Relaxed structures: Fm-3m ZrN(100) on Pnma ZrPtGe(001)

10 cells of ZrN(100) on 4 of ZrPtGe(001), with [011] along [100]; the film is strained by +3.1% and −1.8% in the plane and +0.0% along its normal. The learned potential PET-MAD placed the film on the substrate, for up to three pairs of terminations. DFT then relaxed up to 6 Å on each side of the interface, with the rest of the substrate held and the rest of the film rigid, and the same atoms of each slab alone.

The interface (24 Ge, 60 N, 24 Pt and 84 Zr atoms), relaxed in r2SCAN+rVV10:
192
Lattice="0 6.6766 0 -15.9098 0 0 0 0 38.4" pbc="T T F"
Ge -14.917 1.614 7.044
Ge -10.94 1.614 7.044
Ge -6.962 1.614 7.044
Ge -2.985 1.614 7.044
Zr -12.933 3.359 7.696
Zr -8.955 3.359 7.696
Zr -4.978 3.359 7.696
Zr -1 3.359 7.696
Zr -12.93 0.261 8.485
Zr -8.952 0.261 8.485
Zr -4.975 0.261 8.485
Zr -0.997 0.261 8.485
Ge -14.919 5.024 8.778
Ge -10.941 5.024 8.778
Ge -6.964 5.024 8.778
Ge -2.986 5.024 8.778
Pt -14.915 2.379 9.559
Pt -10.938 2.379 9.559
Pt -6.96 2.379 9.559
Pt -2.983 2.379 9.559
Pt -12.927 4.326 10.416
Pt -8.949 4.326 10.416
Pt -4.972 4.326 10.416
Pt -0.994 4.326 10.416
Ge -12.927 1.68 10.885
Ge -8.949 1.68 10.885
Ge -4.972 1.68 10.885
Ge -0.994 1.68 10.885
Zr -14.917 6.441 11.29
Zr -10.939 6.441 11.29
Zr -6.962 6.441 11.29
Zr -2.984 6.441 11.29
Zr -14.915 3.157 12.376
Zr -10.938 3.157 12.376
Zr -6.96 3.157 12.376
Zr -2.983 3.157 12.376
Ge -8.907 5.081 12.848
Ge -5 5.074 12.85
Ge -0.994 5.067 12.832
Ge -12.93 5.086 12.859
Pt -12.912 0.968 13.217
Pt -8.945 0.943 13.313
Pt -5.009 0.93 13.299
Pt -0.982 0.945 13.296
Pt -10.89 5.615 14.316
Pt -14.952 5.655 14.324
Pt -2.989 5.671 14.297
Pt -6.948 5.65 14.518
Ge -14.856 1.518 14.623
Ge -2.996 1.553 14.614
Ge -10.982 1.495 14.657
Ge -6.977 1.596 14.708
Zr -8.976 3.503 15.137
Zr -4.994 3.501 15.127
Zr -1.014 3.482 15.119
Zr -12.913 3.476 15.152
Zr -8.979 0.324 16.393
Zr -0.921 0.299 16.369
Zr -4.958 0.357 16.383
Ge -14.874 5.005 16.715
Ge -2.89 5.077 16.717
Ge -11.178 5.184 16.754
Pt -15.031 2.311 16.936
Pt -10.954 2.185 17.009
Pt -2.897 2.219 16.983
Ge -6.976 4.934 17.004
Pt -6.987 2.203 17.167
Zr -13.13 0.485 17.335
Pt -4.809 4.065 17.77
Pt -9.187 4.152 17.758
Pt -12.975 3.968 17.923
Pt -0.968 4.127 17.888
N -13.278 0.515 19.643
Zr -14.951 2.171 19.706
Zr -8.504 2.189 19.737
Zr -2.246 2.184 19.702
Zr -14.947 5.524 19.739
Zr -11.652 2.196 19.775
Zr -5.424 2.183 19.763
Zr -11.607 5.521 19.822
Zr -2.277 5.593 19.825
N -3.857 0.521 19.943
N -0.656 0.534 19.916
N -10.049 0.509 19.974
N -6.958 0.481 20.046
N -13.35 3.848 20.026
N -0.602 3.849 19.988
N -10.088 3.872 19.98
N -3.829 3.884 19.99
Zr -8.483 5.577 19.962
Zr -5.43 5.573 19.952
N -6.966 3.89 20.123
N -14.918 5.54 22.041
Zr -13.324 0.524 22.123
N -14.918 2.177 22.07
N -11.733 2.183 22.086
N -8.556 2.194 22.106
N -5.368 2.198 22.102
N -2.197 2.194 22.072
N -11.727 5.538 22.073
N -2.2 5.538 22.07
Zr -0.607 0.538 22.165
Zr -10.139 0.557 22.197
Zr -6.961 0.562 22.228
Zr -3.782 0.563 22.202
Zr -10.146 3.839 22.196
Zr -6.961 3.82 22.212
Zr -3.782 3.84 22.186
Zr -0.599 3.846 22.156
Zr -13.332 3.85 22.163
N -8.553 5.529 22.161
N -5.369 5.53 22.152
N -13.326 0.521 24.453
N -10.145 0.521 24.453
N -6.963 0.521 24.453
N -3.781 0.521 24.453
N -0.599 0.521 24.453
Zr -14.917 2.19 24.453
Zr -11.736 2.19 24.453
Zr -8.553 2.19 24.453
Zr -5.372 2.19 24.453
Zr -2.19 2.19 24.453
N -13.326 3.859 24.453
N -10.145 3.859 24.453
N -6.963 3.859 24.453
N -3.781 3.859 24.453
N -0.599 3.859 24.453
Zr -14.917 5.528 24.453
Zr -11.736 5.528 24.453
Zr -8.553 5.528 24.453
Zr -5.372 5.528 24.453
Zr -2.19 5.528 24.453
Zr -13.326 0.521 26.743
Zr -10.145 0.521 26.743
Zr -6.963 0.521 26.743
Zr -3.781 0.521 26.743
Zr -0.599 0.521 26.743
N -14.917 2.19 26.743
N -11.736 2.19 26.743
N -8.553 2.19 26.743
N -5.372 2.19 26.743
N -2.19 2.19 26.743
Zr -13.326 3.859 26.743
Zr -10.145 3.859 26.743
Zr -6.963 3.859 26.743
Zr -3.781 3.859 26.743
Zr -0.599 3.859 26.743
N -14.917 5.528 26.743
N -11.736 5.528 26.743
N -8.553 5.528 26.743
N -5.372 5.528 26.743
N -2.19 5.528 26.743
N -13.325 0.52 29.047
N -10.143 0.52 29.047
N -6.961 0.52 29.047
N -3.779 0.52 29.047
N -0.597 0.52 29.047
Zr -14.918 2.189 29.013
Zr -11.736 2.189 29.013
Zr -8.554 2.189 29.013
Zr -5.372 2.189 29.013
Zr -2.19 2.189 29.013
N -13.325 3.858 29.047
N -10.143 3.858 29.047
N -6.961 3.858 29.047
N -3.779 3.858 29.047
N -0.597 3.858 29.047
Zr -14.918 5.527 29.013
Zr -11.736 5.527 29.013
Zr -8.554 5.527 29.013
Zr -5.372 5.527 29.013
Zr -2.19 5.527 29.013
Zr -13.325 0.521 31.193
Zr -10.143 0.521 31.193
Zr -6.961 0.521 31.193
Zr -3.779 0.521 31.193
Zr -0.597 0.521 31.193
Zr -13.325 3.859 31.193
Zr -10.143 3.859 31.193
Zr -6.961 3.859 31.193
Zr -3.779 3.859 31.193
Zr -0.597 3.859 31.193
N -14.913 2.19 31.384
N -11.731 2.19 31.384
N -8.549 2.19 31.384
N -5.367 2.19 31.384
N -2.185 2.19 31.384
N -14.913 5.529 31.384
N -11.731 5.529 31.384
N -8.549 5.529 31.384
N -5.367 5.529 31.384
N -2.185 5.529 31.384

The strained slab of Fm-3m ZrN(100) alone (60 N and 60 Zr atoms), relaxed in r2SCAN+rVV10:
120
Lattice="0 6.6766 0 -15.9098 0 0 0 0 25.6" pbc="T T F"
N -13.317 0.522 7.051
N -10.135 0.522 7.052
N -6.954 0.522 7.052
N -3.772 0.522 7.052
N -0.59 0.522 7.052
N -13.317 3.86 7.052
N -10.135 3.86 7.052
N -6.953 3.861 7.052
N -3.772 3.86 7.051
N -0.59 3.86 7.052
Zr -14.909 2.191 7.219
Zr -11.727 2.192 7.219
Zr -8.545 2.192 7.219
Zr -5.363 2.192 7.219
Zr -2.181 2.192 7.219
Zr -14.909 5.53 7.219
Zr -11.727 5.53 7.219
Zr -8.545 5.53 7.219
Zr -5.363 5.53 7.219
Zr -2.181 5.53 7.219
Zr -13.318 0.522 9.402
Zr -10.136 0.523 9.402
Zr -6.954 0.523 9.402
Zr -3.772 0.523 9.402
Zr -0.59 0.522 9.402
N -14.909 2.192 9.361
N -11.727 2.192 9.361
N -8.545 2.192 9.361
N -5.363 2.192 9.361
N -2.181 2.192 9.361
Zr -13.318 3.861 9.402
Zr -10.136 3.861 9.402
Zr -6.954 3.861 9.402
Zr -3.772 3.861 9.402
Zr -0.59 3.861 9.402
N -14.909 5.53 9.361
N -11.727 5.53 9.361
N -8.545 5.53 9.361
N -5.363 5.53 9.361
N -2.181 5.53 9.361
N -13.318 0.522 11.656
N -10.136 0.522 11.656
N -6.954 0.522 11.656
N -3.772 0.522 11.656
N -0.59 0.522 11.656
Zr -14.909 2.191 11.656
Zr -11.727 2.191 11.656
Zr -8.545 2.191 11.656
Zr -5.363 2.191 11.656
Zr -2.181 2.191 11.656
N -13.318 3.861 11.656
N -10.136 3.861 11.656
N -6.954 3.861 11.656
N -3.772 3.861 11.656
N -0.59 3.861 11.656
Zr -14.909 5.53 11.656
Zr -11.727 5.53 11.656
Zr -8.545 5.53 11.656
Zr -5.363 5.53 11.656
Zr -2.181 5.53 11.656
Zr -13.318 0.522 13.945
Zr -10.136 0.522 13.945
Zr -6.954 0.522 13.945
Zr -3.772 0.522 13.945
Zr -0.59 0.522 13.945
N -14.909 2.191 13.945
N -11.727 2.191 13.945
N -8.545 2.191 13.945
N -5.363 2.191 13.945
N -2.181 2.191 13.945
Zr -13.318 3.861 13.945
Zr -10.136 3.861 13.945
Zr -6.954 3.861 13.945
Zr -3.772 3.861 13.945
Zr -0.59 3.861 13.945
N -14.909 5.53 13.945
N -11.727 5.53 13.945
N -8.545 5.53 13.945
N -5.363 5.53 13.945
N -2.181 5.53 13.945
N -13.316 0.521 16.25
N -10.134 0.521 16.25
N -6.952 0.521 16.25
N -3.77 0.521 16.25
N -0.588 0.521 16.25
Zr -14.909 2.19 16.216
Zr -11.727 2.19 16.216
Zr -8.546 2.19 16.216
Zr -5.364 2.19 16.216
Zr -2.182 2.19 16.216
N -13.316 3.86 16.25
N -10.134 3.86 16.25
N -6.952 3.86 16.25
N -3.77 3.86 16.25
N -0.588 3.86 16.25
Zr -14.909 5.529 16.216
Zr -11.727 5.529 16.216
Zr -8.546 5.529 16.216
Zr -5.364 5.529 16.216
Zr -2.182 5.529 16.216
Zr -13.316 0.523 18.395
Zr -10.134 0.523 18.395
Zr -6.952 0.523 18.395
Zr -3.771 0.523 18.395
Zr -0.589 0.523 18.395
Zr -13.316 3.861 18.395
Zr -10.134 3.861 18.395
Zr -6.952 3.861 18.395
Zr -3.771 3.861 18.395
Zr -0.589 3.861 18.395
N -14.905 2.192 18.586
N -11.723 2.192 18.586
N -8.541 2.192 18.586
N -5.359 2.192 18.586
N -2.177 2.192 18.586
N -14.905 5.53 18.586
N -11.723 5.53 18.586
N -8.541 5.53 18.586
N -5.359 5.53 18.586
N -2.177 5.53 18.586

The interface (24 Ge, 60 N, 24 Pt and 84 Zr atoms), relaxed in r2SCAN+rVV10:
192
Lattice="0 6.6766 0 -15.9098 0 0 0 0 38.4" pbc="T T F"
Ge -14.921 1.685 7.221
Ge -10.943 1.685 7.221
Ge -6.966 1.685 7.221
Ge -2.988 1.685 7.221
Pt -14.916 5.768 7.218
Pt -10.938 5.768 7.218
Pt -6.961 5.768 7.218
Pt -2.983 5.768 7.218
Zr -12.932 3.506 7.881
Zr -8.954 3.506 7.881
Zr -4.977 3.506 7.881
Zr -0.999 3.506 7.881
Zr -12.931 0.283 8.774
Zr -8.954 0.283 8.774
Zr -4.976 0.283 8.774
Zr -0.999 0.283 8.774
Ge -14.917 4.923 9.476
Ge -10.94 4.923 9.476
Ge -6.963 4.923 9.476
Ge -2.985 4.923 9.476
Pt -14.915 2.354 9.805
Pt -10.938 2.354 9.805
Pt -6.961 2.354 9.805
Pt -2.983 2.354 9.805
Pt -12.926 4.282 10.811
Pt -8.949 4.282 10.811
Pt -4.971 4.282 10.811
Pt -0.994 4.282 10.811
Ge -12.927 1.703 11.231
Ge -8.95 1.703 11.231
Ge -4.972 1.703 11.231
Ge -0.995 1.703 11.231
Zr -14.916 6.505 11.713
Zr -10.939 6.505 11.713
Zr -6.962 6.505 11.713
Zr -2.984 6.505 11.713
Zr -6.973 3.152 12.733
Zr -2.976 3.152 12.734
Zr -14.907 3.148 12.778
Zr -10.954 3.143 12.784
Ge -8.97 5.038 13.226
Ge -4.975 5.022 13.209
Ge -0.984 5.041 13.223
Ge -12.928 5.095 13.189
Pt -4.974 0.942 13.655
Pt -12.929 1.043 13.71
Pt -8.994 0.966 13.683
Pt -0.96 0.969 13.681
Pt -6.966 5.681 14.598
Pt -2.989 5.685 14.602
Pt -14.915 5.767 14.648
Pt -10.948 5.767 14.653
Ge -6.971 1.545 14.965
Ge -2.982 1.55 14.974
Ge -10.934 1.649 15.184
Ge -14.931 1.654 15.169
Zr -4.971 3.452 15.524
Zr -12.939 3.644 15.499
Zr -9.031 3.552 15.589
Zr -0.93 3.557 15.584
Zr -12.939 0.237 16.547
Zr -8.812 0.143 16.686
Zr -1.133 0.159 16.655
Zr -4.988 0.069 16.884
Ge -6.952 4.812 16.921
Ge -2.999 4.827 16.932
Ge -14.932 5.025 17.058
Ge -10.95 5.02 17.056
Pt -7.009 2.308 17.266
Pt -2.942 2.313 17.279
Pt -14.538 2.443 17.563
Pt -11.396 2.445 17.57
Zr -12.974 4.707 19.25
Zr -9.813 4.728 19.634
Zr -6.608 4.672 19.624
Zr -3.444 4.671 19.625
Zr -0.23 4.731 19.621
N -5.021 6.386 19.575
Zr -12.979 1.274 19.693
Zr -6.611 1.329 19.683
Zr -3.44 1.332 19.683
Zr -9.762 1.393 19.664
Zr -0.286 1.396 19.658
N -14.562 3.019 19.736
N -11.394 3.019 19.74
N -8.252 6.374 19.706
N -1.794 6.373 19.727
N -8.28 3.075 19.835
N -1.769 3.07 19.829
N -5.022 3.095 19.853
N -14.539 6.342 19.856
N -11.42 6.342 19.855
N -12.98 1.364 21.935
N -9.806 1.364 21.905
N -6.616 1.369 21.943
N -3.433 1.369 21.942
N -0.243 1.364 21.905
N -12.98 4.682 21.93
N -9.807 4.704 21.913
N -6.62 4.707 21.917
N -3.429 4.707 21.918
N -0.242 4.702 21.907
Zr -14.558 3.049 21.986
Zr -11.4 3.049 21.988
Zr -8.2 3.039 22.001
Zr -5.026 3.039 22
Zr -1.849 3.039 22
Zr -14.553 6.338 21.997
Zr -11.408 6.338 21.998
Zr -8.224 6.373 22
Zr -5.024 6.362 21.986
Zr -1.822 6.372 21.999
Zr -12.979 1.366 24.27
Zr -9.797 1.366 24.27
Zr -6.615 1.366 24.27
Zr -3.433 1.366 24.27
Zr -0.252 1.366 24.27
N -14.57 3.035 24.27
N -11.388 3.035 24.27
N -8.207 3.035 24.27
N -5.024 3.035 24.27
N -1.843 3.035 24.27
Zr -12.979 4.704 24.27
Zr -9.797 4.704 24.27
Zr -6.615 4.704 24.27
Zr -3.433 4.704 24.27
Zr -0.252 4.704 24.27
N -14.57 6.374 24.27
N -11.388 6.374 24.27
N -8.207 6.374 24.27
N -5.024 6.374 24.27
N -1.843 6.374 24.27
N -12.979 1.366 26.559
N -9.797 1.366 26.559
N -6.615 1.366 26.559
N -3.433 1.366 26.559
N -0.252 1.366 26.559
Zr -14.57 3.035 26.559
Zr -11.388 3.035 26.559
Zr -8.207 3.035 26.559
Zr -5.024 3.035 26.559
Zr -1.843 3.035 26.559
N -12.979 4.704 26.559
N -9.797 4.704 26.559
N -6.615 4.704 26.559
N -3.433 4.704 26.559
N -0.252 4.704 26.559
Zr -14.57 6.374 26.559
Zr -11.388 6.374 26.559
Zr -8.207 6.374 26.559
Zr -5.024 6.374 26.559
Zr -1.843 6.374 26.559
Zr -12.98 1.365 28.83
Zr -9.798 1.365 28.83
Zr -6.616 1.365 28.83
Zr -3.434 1.365 28.83
Zr -0.252 1.365 28.83
Zr -12.98 4.703 28.83
Zr -9.798 4.703 28.83
Zr -6.616 4.703 28.83
Zr -3.434 4.703 28.83
Zr -0.252 4.703 28.83
N -14.568 3.034 28.864
N -11.386 3.034 28.864
N -8.204 3.034 28.864
N -5.023 3.034 28.864
N -1.841 3.034 28.864
N -14.568 6.373 28.864
N -11.386 6.373 28.864
N -8.204 6.373 28.864
N -5.023 6.373 28.864
N -1.841 6.373 28.864
Zr -14.569 3.036 31.01
Zr -11.387 3.036 31.01
Zr -8.205 3.036 31.01
Zr -5.023 3.036 31.01
Zr -1.841 3.036 31.01
Zr -14.569 6.374 31.01
Zr -11.387 6.374 31.01
Zr -8.205 6.374 31.01
Zr -5.023 6.374 31.01
Zr -1.841 6.374 31.01
N -12.975 1.367 31.201
N -9.793 1.367 31.201
N -6.611 1.367 31.201
N -3.429 1.367 31.201
N -0.247 1.367 31.201
N -12.975 4.705 31.201
N -9.793 4.705 31.201
N -6.611 4.705 31.201
N -3.429 4.705 31.201
N -0.247 4.705 31.201

The interface (24 Ge, 60 N, 24 Pt and 84 Zr atoms), relaxed in r2SCAN+rVV10:
192
Lattice="0 6.6766 0 -15.9098 0 0 0 0 38.4" pbc="T T F"
Pt -12.926 0.665 7.039
Pt -8.949 0.665 7.039
Pt -4.971 0.665 7.039
Pt -0.994 0.665 7.039
Ge -14.915 1.848 7.645
Ge -10.938 1.848 7.645
Ge -6.961 1.848 7.645
Ge -2.983 1.848 7.645
Pt -14.915 5.584 7.842
Pt -10.937 5.584 7.842
Pt -6.96 5.584 7.842
Pt -2.982 5.584 7.842
Zr -12.926 3.595 8.426
Zr -8.948 3.595 8.426
Zr -4.971 3.595 8.426
Zr -0.993 3.595 8.426
Zr -12.928 0.109 9.579
Zr -8.951 0.109 9.579
Zr -4.974 0.109 9.579
Zr -0.996 0.109 9.579
Ge -14.915 4.817 10.149
Ge -10.938 4.817 10.149
Ge -6.96 4.817 10.149
Ge -2.983 4.817 10.149
Pt -14.912 2.219 10.284
Pt -10.934 2.219 10.284
Pt -6.957 2.219 10.284
Pt -2.979 2.219 10.284
Pt -12.925 4.268 11.481
Pt -8.947 4.268 11.481
Pt -4.97 4.268 11.481
Pt -0.992 4.268 11.481
Ge -12.925 1.726 11.868
Ge -8.948 1.726 11.868
Ge -4.97 1.726 11.868
Ge -0.993 1.726 11.868
Zr -14.915 6.496 12.364
Zr -10.939 6.497 12.352
Zr -6.959 6.497 12.352
Zr -2.982 6.496 12.364
Zr -10.943 3.06 13.449
Zr -14.92 3.053 13.49
Zr -6.954 3.058 13.45
Zr -2.976 3.055 13.486
Ge -8.948 4.99 13.835
Ge -12.934 4.998 13.858
Ge -4.965 4.996 13.857
Ge -0.992 5.012 13.884
Pt -12.915 0.987 14.327
Pt -8.947 0.982 14.309
Pt -4.984 0.986 14.326
Pt -0.994 0.989 14.343
Pt -10.924 5.7 15.125
Pt -6.973 5.7 15.125
Pt -14.896 5.748 15.186
Pt -3.002 5.741 15.183
Ge -10.912 1.551 15.93
Ge -6.984 1.552 15.937
Ge -14.861 1.566 16.016
Ge -3.036 1.567 16.006
Zr -8.95 3.465 16.141
Zr -12.947 3.5 16.188
Zr -4.952 3.497 16.187
Zr -0.991 3.499 16.205
Zr -1.002 0.095 17.099
Zr -12.721 0.092 17.312
Zr -8.946 0.065 17.284
Zr -5.168 0.089 17.311
Ge -10.907 4.742 17.39
Ge -6.989 4.74 17.389
Ge -2.987 4.841 17.497
Ge -14.909 4.85 17.501
Zr -10.547 2.128 19.576
Zr -7.319 2.13 19.552
N -12.198 0.373 19.725
N -8.935 0.383 19.657
N -5.673 0.374 19.721
Zr -13.738 2.067 19.811
Zr -4.131 2.069 19.803
Zr -0.979 5.27 19.834
N -15.342 0.422 19.941
N -2.523 0.419 19.932
Zr -0.978 2.029 19.906
Zr -13.731 5.317 19.926
Zr -4.138 5.321 19.926
Zr -10.555 5.406 19.893
Zr -7.316 5.407 19.892
N -15.324 3.628 19.994
N -2.544 3.63 19.994
N -12.159 3.682 19.983
N -8.934 3.707 19.974
N -5.71 3.683 19.982
N -10.526 2.023 21.991
N -7.342 2.023 21.994
Zr -12.118 0.376 22.088
Zr -8.934 0.394 22.065
Zr -5.751 0.378 22.087
N -13.706 2.017 22.057
N -4.163 2.017 22.053
N -0.98 2.017 22.11
Zr -8.933 3.671 22.125
N -13.7 5.369 22.129
N -10.521 5.365 22.122
N -7.347 5.365 22.122
N -4.169 5.369 22.129
N -0.98 5.363 22.078
Zr -15.305 0.348 22.157
Zr -2.564 0.349 22.155
Zr -15.294 3.694 22.186
Zr -12.091 3.678 22.16
Zr -5.777 3.677 22.158
Zr -2.576 3.693 22.185
N -15.298 0.352 24.416
N -12.116 0.352 24.416
N -8.934 0.352 24.416
N -5.752 0.352 24.416
N -2.571 0.352 24.416
Zr -13.707 2.021 24.416
Zr -10.525 2.021 24.416
Zr -7.343 2.021 24.416
Zr -4.161 2.021 24.416
Zr -0.98 2.021 24.416
N -15.298 3.691 24.416
N -12.116 3.691 24.416
N -8.934 3.691 24.416
N -5.752 3.691 24.416
N -2.571 3.691 24.416
Zr -13.707 5.36 24.416
Zr -10.525 5.36 24.416
Zr -7.343 5.36 24.416
Zr -4.161 5.36 24.416
Zr -0.98 5.36 24.416
Zr -15.298 0.352 26.706
Zr -12.116 0.352 26.706
Zr -8.934 0.352 26.706
Zr -5.752 0.352 26.706
Zr -2.571 0.352 26.706
N -13.707 2.021 26.706
N -10.525 2.021 26.706
N -7.343 2.021 26.706
N -4.161 2.021 26.706
N -0.98 2.021 26.706
Zr -15.298 3.691 26.706
Zr -12.116 3.691 26.706
Zr -8.934 3.691 26.706
Zr -5.752 3.691 26.706
Zr -2.571 3.691 26.706
N -13.707 5.36 26.706
N -10.525 5.36 26.706
N -7.343 5.36 26.706
N -4.161 5.36 26.706
N -0.98 5.36 26.706
N -15.296 0.351 29.01
N -12.114 0.351 29.01
N -8.932 0.351 29.01
N -5.751 0.351 29.01
N -2.568 0.351 29.01
Zr -13.708 2.02 28.976
Zr -10.526 2.02 28.976
Zr -7.344 2.02 28.976
Zr -4.162 2.02 28.976
Zr -0.98 2.02 28.976
N -15.296 3.69 29.01
N -12.114 3.69 29.01
N -8.932 3.69 29.01
N -5.751 3.69 29.01
N -2.568 3.69 29.01
Zr -13.708 5.359 28.976
Zr -10.526 5.359 28.976
Zr -7.344 5.359 28.976
Zr -4.162 5.359 28.976
Zr -0.98 5.359 28.976
Zr -15.296 0.353 31.156
Zr -12.114 0.353 31.156
Zr -8.933 0.353 31.156
Zr -5.751 0.353 31.156
Zr -2.569 0.353 31.156
Zr -15.296 3.691 31.156
Zr -12.114 3.691 31.156
Zr -8.933 3.691 31.156
Zr -5.751 3.691 31.156
Zr -2.569 3.691 31.156
N -13.703 2.022 31.347
N -10.521 2.022 31.347
N -7.339 2.022 31.347
N -4.157 2.022 31.347
N -0.975 2.022 31.347
N -13.703 5.36 31.347
N -10.521 5.36 31.347
N -7.339 5.36 31.347
N -4.157 5.36 31.347
N -0.975 5.36 31.347
